Relaxed structures: I4/mmm CaO2(001) on P4/mmm K2PtCl4(001)

9 cells of CaO2(001) on 2 of K2PtCl4(001), with [010] along [110]; the film is strained by +0.4% and +0.4% in the plane and −0.2% along its normal. The learned potential PET-MAD placed the film on the substrate, for up to three pairs of terminations. DFT then relaxed up to 6 Å on each side of the interface, with the rest of the substrate held and the rest of the film rigid, and the same atoms of each slab alone.

The interface (54 Ca, 40 Cl, 20 K, 108 O and 10 Pt atoms), relaxed in r2SCAN+rVV10:
232
Lattice="6.9727 6.9727 0 -6.9727 6.9727 0 0 0 53.76" pbc="T T F"
K 0.008 3.487 7.017
K 0.008 10.46 7.017
Cl -1.644 5.336 8.745
Cl 5.329 5.336 8.745
Cl -1.644 8.599 8.735
Cl 5.329 8.599 8.735
Cl -5.333 5.339 8.761
Cl 1.64 5.339 8.761
Pt -0.002 6.97 8.778
Pt 6.971 6.97 8.778
Cl -5.332 8.604 8.756
Cl 1.641 8.604 8.756
K -3.483 6.973 10.727
K 3.49 6.973 10.727
K -0.002 3.489 10.823
K -0.003 10.462 10.823
Pt 0 0 12.808
Cl -1.636 1.636 12.808
Cl 1.636 1.636 12.808
Cl -5.336 5.336 12.808
Cl -1.636 5.336 12.808
Cl 1.636 5.336 12.808
Cl 5.336 5.336 12.808
Pt 0 6.973 12.808
Cl -1.636 8.609 12.808
Cl 1.636 8.609 12.808
K 0 3.486 14.832
K -3.486 6.973 14.832
K 3.486 6.973 14.832
K 0 10.459 14.832
Pt 0 0 16.856
Cl -1.636 1.636 16.856
Cl 1.636 1.636 16.856
Cl -5.336 5.336 16.856
Cl -1.636 5.336 16.856
Cl 1.636 5.336 16.856
Cl 5.336 5.336 16.856
Pt 0 6.973 16.856
Cl -1.636 8.609 16.856
Cl 1.636 8.609 16.856
K 0 3.486 18.881
K -3.486 6.973 18.881
K 3.486 6.973 18.881
K 0 10.459 18.881
Pt 0 0 20.905
Cl -1.636 1.636 20.905
Cl 1.636 1.636 20.905
Cl -5.336 5.336 20.905
Cl -1.636 5.336 20.905
Cl 1.636 5.336 20.905
Cl 5.336 5.336 20.905
Pt 0 6.973 20.905
Cl -1.636 8.609 20.905
Cl 1.636 8.609 20.905
K -3.489 6.969 22.899
K 3.488 6.969 22.9
K 0.002 3.492 22.977
K 0.002 10.476 22.966
Cl -1.599 8.615 24.893
Cl 1.601 8.614 24.899
Cl -1.602 12.318 24.936
Cl 1.604 12.318 24.942
Pt 0.001 0.034 24.988
Cl -1.596 1.705 25.021
Cl 1.597 1.705 25.027
Cl -1.595 5.28 25.036
Cl 1.594 5.279 25.044
Pt 0 6.953 24.971
K -3.469 7.001 26.527
K 3.478 7 26.527
Ca 0.013 3.564 28.432
O 0.012 10.568 28.398
O 0.011 1.164 28.611
O -4.501 5.899 28.629
O 4.526 5.897 28.623
O 0.011 5.973 28.627
O -2.403 8.272 28.573
O 2.428 8.27 28.578
O -2.303 3.575 28.684
O 2.326 3.575 28.681
Ca 0.01 8.275 28.987
Ca 0.01 12.827 29.019
Ca -2.257 10.549 29.306
Ca 2.278 10.549 29.314
Ca -2.257 5.811 29.63
Ca 2.282 5.813 29.63
Ca -4.667 8.285 29.614
Ca 4.692 8.287 29.613
O 0.009 10.513 29.907
O 0.012 1.791 29.986
O 0.012 5.338 29.998
O -2.144 8.133 30.042
O 2.159 8.135 30.047
O -2.623 3.57 30.148
O 2.646 3.57 30.147
O -4.862 5.961 30.08
O 4.878 5.963 30.077
O 0.005 3.602 31.92
O -2.339 5.981 31.931
O 2.346 5.98 31.931
O -4.627 8.233 31.928
O 0.002 8.235 31.909
O 4.632 8.234 31.928
O -2.315 10.583 31.917
O 2.317 10.585 31.918
O 0.001 12.922 31.911
Ca 0.009 1.274 32.614
Ca -2.29 3.577 32.641
Ca 2.308 3.577 32.638
Ca 0.01 5.893 32.633
Ca 0.007 10.556 32.607
Ca -4.659 5.888 32.686
Ca 4.677 5.887 32.689
Ca -2.293 8.252 32.687
Ca 2.312 8.253 32.683
O 0.015 3.548 33.408
O -2.309 5.872 33.408
O 2.34 5.872 33.408
O -4.633 8.197 33.408
O 0.016 8.197 33.408
O 4.664 8.197 33.408
O -2.309 10.521 33.408
O 2.34 10.521 33.408
O 0.016 12.845 33.408
O 0.016 1.224 35.216
O -2.308 3.548 35.216
O 2.34 3.548 35.216
O -4.633 5.872 35.216
O 0.016 5.872 35.216
O 4.664 5.872 35.216
O -2.308 8.196 35.216
O 2.34 8.196 35.216
O 0.016 10.521 35.216
Ca 0.016 3.548 35.968
Ca -2.308 5.873 35.968
Ca 2.341 5.873 35.968
Ca -4.632 8.197 35.968
Ca 0.016 8.197 35.968
Ca 4.665 8.197 35.968
Ca -2.308 10.521 35.968
Ca 2.341 10.521 35.968
Ca 0.016 12.845 35.968
O 0.016 1.224 36.719
O -2.309 3.548 36.719
O 2.34 3.548 36.719
O -4.633 5.872 36.719
O 0.015 5.872 36.719
O 4.664 5.872 36.719
O -2.309 8.197 36.719
O 2.34 8.197 36.719
O 0.016 10.521 36.719
O 0.016 3.548 38.527
O -2.308 5.872 38.527
O 2.34 5.872 38.527
O -4.632 8.196 38.527
O 0.016 8.196 38.527
O 4.664 8.196 38.527
O -2.308 10.521 38.527
O 2.34 10.521 38.527
O 0.016 12.845 38.527
Ca 0.016 1.224 39.279
Ca -2.308 3.548 39.279
Ca 2.341 3.548 39.279
Ca -4.632 5.873 39.279
Ca 0.016 5.873 39.279
Ca 4.665 5.873 39.279
Ca -2.308 8.197 39.279
Ca 2.341 8.197 39.279
Ca 0.016 10.521 39.279
O 0.015 3.548 40.03
O -2.309 5.872 40.03
O 2.34 5.872 40.03
O -4.633 8.197 40.03
O 0.016 8.197 40.03
O 4.664 8.197 40.03
O -2.309 10.521 40.03
O 2.34 10.521 40.03
O 0.016 12.845 40.03
O 0.016 1.224 41.838
O -2.308 3.548 41.838
O 2.34 3.548 41.838
O -4.633 5.872 41.838
O 0.016 5.872 41.838
O 4.664 5.872 41.838
O -2.308 8.196 41.838
O 2.34 8.196 41.838
O 0.016 10.521 41.838
Ca 0.005 3.551 42.574
Ca -2.319 5.875 42.574
Ca 2.329 5.875 42.574
Ca -4.644 8.199 42.574
Ca 0.005 8.199 42.574
Ca 4.653 8.199 42.574
Ca -2.32 10.523 42.574
Ca 2.329 10.523 42.574
Ca 0.005 12.848 42.574
O -0.004 1.23 43.334
O -2.328 3.554 43.334
O 2.32 3.554 43.334
O -4.652 5.878 43.334
O -0.004 5.878 43.334
O 4.645 5.878 43.334
O -2.328 8.203 43.334
O 2.32 8.203 43.334
O -0.004 10.527 43.334
O 0.015 3.546 45.173
O -2.309 5.871 45.173
O 2.339 5.871 45.173
O -4.634 8.195 45.173
O 0.015 8.195 45.173
O 4.663 8.195 45.173
O -2.31 10.519 45.173
O 2.339 10.519 45.173
O 0.015 12.843 45.173
Ca 0.012 1.221 45.859
Ca -2.312 3.545 45.859
Ca 2.337 3.545 45.859
Ca -4.636 5.869 45.859
Ca 0.012 5.869 45.859
Ca 4.661 5.869 45.859
Ca -2.312 8.193 45.859
Ca 2.337 8.193 45.859
Ca 0.012 10.518 45.859
O 0.01 3.541 46.681
O -2.314 5.865 46.681
O 2.335 5.865 46.681
O -4.638 8.189 46.681
O 0.01 8.189 46.681
O 4.659 8.189 46.681
O -2.314 10.513 46.681
O 2.335 10.513 46.681
O 0.01 12.838 46.681

The strained slab of I4/mmm CaO2(001) alone (54 Ca and 108 O atoms), relaxed in r2SCAN+rVV10:
162
Lattice="6.9727 6.9727 0 -6.9727 6.9727 0 0 0 32" pbc="T T F"
O 0.003 1.266 6.971
O -2.317 3.595 6.972
O 2.324 3.594 6.972
O -4.643 5.917 6.972
O 0.004 5.922 6.972
O 4.65 5.916 6.972
O -2.322 8.245 6.972
O 2.33 8.245 6.972
O 0.004 10.567 6.972
Ca 0.003 3.582 7.783
Ca -2.321 5.906 7.783
Ca 2.327 5.906 7.783
Ca -4.645 8.23 7.783
Ca 0.003 8.23 7.783
Ca 4.651 8.23 7.783
Ca -2.321 10.555 7.783
Ca 2.327 10.555 7.783
Ca 0.003 12.879 7.782
O 0.003 1.258 8.476
O -2.325 3.579 8.476
O 2.33 3.58 8.476
O -4.647 5.905 8.476
O 0.002 5.9 8.476
O 4.653 5.906 8.476
O -2.32 8.226 8.476
O 2.325 8.226 8.476
O 0.002 10.552 8.476
O -0.005 3.673 10.296
O -2.328 5.998 10.296
O 2.318 5.997 10.296
O -4.655 8.32 10.296
O -0.004 8.323 10.296
O 4.644 8.32 10.296
O -2.331 10.645 10.296
O 2.321 10.646 10.296
O -0.005 12.968 10.296
Ca 0 1.285 11.025
Ca -2.323 3.611 11.023
Ca 2.324 3.61 11.024
Ca -4.647 5.935 11.023
Ca 0.001 5.935 11.024
Ca 4.649 5.934 11.022
Ca -2.324 8.26 11.023
Ca 2.325 8.259 11.023
Ca 0.001 10.584 11.024
O 0.006 3.55 11.781
O -2.318 5.874 11.781
O 2.33 5.874 11.781
O -4.643 8.198 11.781
O 0.006 8.198 11.781
O 4.654 8.198 11.781
O -2.318 10.522 11.781
O 2.33 10.522 11.781
O 0.006 12.847 11.781
O 0.006 1.225 13.589
O -2.318 3.55 13.589
O 2.33 3.55 13.589
O -4.642 5.874 13.589
O 0.006 5.874 13.589
O 4.655 5.874 13.589
O -2.318 8.198 13.589
O 2.33 8.198 13.589
O 0.006 10.522 13.589
Ca 0.007 3.55 14.341
Ca -2.318 5.874 14.341
Ca 2.331 5.874 14.341
Ca -4.642 8.198 14.341
Ca 0.006 8.198 14.341
Ca 4.655 8.198 14.341
Ca -2.318 10.523 14.341
Ca 2.331 10.523 14.341
Ca 0.006 12.847 14.341
O 0.006 1.225 15.092
O -2.318 3.55 15.092
O 2.33 3.55 15.092
O -4.643 5.874 15.092
O 0.006 5.874 15.092
O 4.654 5.874 15.092
O -2.318 8.198 15.092
O 2.33 8.198 15.092
O 0.006 10.522 15.092
O 0.006 3.549 16.9
O -2.318 5.874 16.9
O 2.33 5.874 16.9
O -4.642 8.198 16.9
O 0.006 8.198 16.9
O 4.655 8.198 16.9
O -2.318 10.522 16.9
O 2.33 10.522 16.9
O 0.006 12.846 16.9
Ca 0.007 1.226 17.652
Ca -2.318 3.55 17.652
Ca 2.331 3.55 17.652
Ca -4.642 5.874 17.652
Ca 0.007 5.874 17.652
Ca 4.655 5.874 17.652
Ca -2.318 8.198 17.652
Ca 2.331 8.198 17.652
Ca 0.006 10.523 17.652
O 0.006 3.55 18.403
O -2.318 5.874 18.403
O 2.33 5.874 18.403
O -4.643 8.198 18.403
O 0.006 8.198 18.403
O 4.654 8.198 18.403
O -2.318 10.522 18.403
O 2.33 10.522 18.403
O 0.006 12.847 18.403
O 0.006 1.225 20.211
O -2.318 3.55 20.211
O 2.33 3.55 20.211
O -4.642 5.874 20.211
O 0.006 5.874 20.211
O 4.655 5.874 20.211
O -2.318 8.198 20.211
O 2.33 8.198 20.211
O 0.006 10.522 20.211
Ca -0.005 3.552 20.947
Ca -2.329 5.876 20.947
Ca 2.319 5.877 20.947
Ca -4.654 8.201 20.947
Ca -0.005 8.201 20.947
Ca 4.643 8.201 20.947
Ca -2.329 10.525 20.947
Ca 2.319 10.525 20.947
Ca -0.005 12.849 20.947
O -0.014 1.232 21.707
O -2.338 3.556 21.707
O 2.311 3.556 21.707
O -4.662 5.88 21.707
O -0.014 5.88 21.707
O 4.635 5.88 21.707
O -2.338 8.204 21.707
O 2.311 8.204 21.707
O -0.014 10.528 21.707
O 0.005 3.548 23.546
O -2.319 5.872 23.546
O 2.329 5.872 23.546
O -4.644 8.196 23.546
O 0.005 8.196 23.546
O 4.654 8.196 23.546
O -2.319 10.521 23.546
O 2.329 10.521 23.546
O 0.005 12.845 23.546
Ca 0.003 1.222 24.232
Ca -2.322 3.547 24.232
Ca 2.327 3.547 24.232
Ca -4.646 5.871 24.232
Ca 0.003 5.871 24.232
Ca 4.651 5.871 24.232
Ca -2.322 8.195 24.232
Ca 2.327 8.195 24.232
Ca 0.003 10.519 24.232
O 0.001 3.542 25.054
O -2.324 5.867 25.054
O 2.325 5.867 25.054
O -4.648 8.191 25.054
O 0.001 8.191 25.054
O 4.649 8.191 25.054
O -2.324 10.515 25.054
O 2.325 10.515 25.054
O 0.001 12.839 25.054
